Relaxed crystal structures

ZnNi2WO6 (R3), relaxed in r2SCAN+U:
{"group": "R3", "cell": {"a": 5.122, "c": 13.942}, "sites": [["Zn", "3a", 0, 0, 0], ["Ni", "3a", 0, 0, 0.2231], ["Ni", "3a", 0, 0, 0.7239], ["W", "3a", 0, 0, 0.5218], ["O", "9b", 0.0217, 0.6844, 0.1284], ["O", "9b", 0.0441, 0.3734, 0.2878]]}

CsCuO2 (C2/c), relaxed in r2SCAN+U:
{"group": "C2/c", "cell": {"a": 6.891, "b": 9.962, "c": 5.301, "beta": 105.11}, "sites": [["Cs", "4e", 0, 0.3404, 0.25], ["Cu", "4a", 0, 0, 0], ["O", "8f", 0.1817, 0.0309, 0.3117]]}

CsNiO3 (P63/mmc), relaxed in r2SCAN+U:
{"group": "P6_3/mmc", "cell": {"a": 6.297, "c": 4.869}, "sites": [["Cs", "2d", "1/3", "2/3", 0.75], ["Ni", "2a", 0, 0, 0], ["O", "6h", 0.127, 0.254, 0.25]]}

Cs3NiO2(O2) (P-1), relaxed in r2SCAN+U:
{"group": "P-1", "cell": {"a": 9.078, "b": 9.769, "c": 4.804, "alpha": 93.91, "beta": 91.14, "gamma": 121.6}, "sites": [["Ni", "1a", 0, 0, 0], ["Ni", "1b", 0, 0, 0.5], ["Cs", "2i", 0.0887, 0.389, 0.3163], ["Cs", "2i", 0.4127, 0.2915, 0.794], ["Cs", "2i", 0.298, 0.9014, 0.2256], ["O", "2i", 0.1756, 0.1268, 0.2757], ["O", "2i", 0.8632, 1.0286, 0.2515], ["O", "2i", 0.3244, 0.71, 0.69], ["O", "2i", 0.2384, 0.59, 0.8738]]}

Cs3NiO2(O2)2 (P-1), relaxed in r2SCAN+U:
{"group": "P-1", "cell": {"a": 10.355, "b": 10.209, "c": 5.069, "alpha": 95.7, "beta": 100.5, "gamma": 118.4}, "sites": [["Ni", "1a", 0, 0, 0], ["Ni", "1b", 0, 0, 0.5], ["Cs", "2i", 0.2238, 0.8088, 0.3684], ["Cs", "2i", 0.3986, 0.2342, 0.9776], ["Cs", "2i", 0.1581, 0.4014, 0.3307], ["O", "2i", 0.9303, 0.0771, 0.2507], ["O", "2i", 0.9667, 0.8589, 0.1982], ["O", "2i", 0.4975, 1.0021, 0.1304], ["O", "2i", 0.5146, 0.5512, 0.4214], ["O", "2i", 0.2703, 0.6142, 0.9051], ["O", "2i", 0.1264, 0.5793, 0.8213]]}

Rb3NiO2(O2)2 (P-1), relaxed in r2SCAN+U:
{"group": "P-1", "cell": {"a": 9.689, "b": 10.159, "c": 5.026, "alpha": 99.59, "beta": 98.96, "gamma": 121.07}, "sites": [["Ni", "1a", 0, 0, 0], ["Ni", "1b", 0, 0, 0.5], ["Rb", "2i", 0.211, 0.8023, 0.3471], ["Rb", "2i", 0.4141, 0.2301, 0.964], ["Rb", "2i", 0.1626, 0.3989, 0.3618], ["O", "2i", 0.9224, 0.0735, 0.2633], ["O", "2i", 0.9568, 0.8515, 0.1757], ["O", "2i", 0.4963, 0.0074, 0.1323], ["O", "2i", 0.5207, 0.5658, 0.4599], ["O", "2i", 0.229, 0.5735, 0.9464], ["O", "2i", 0.1535, 0.6229, 0.785]]}
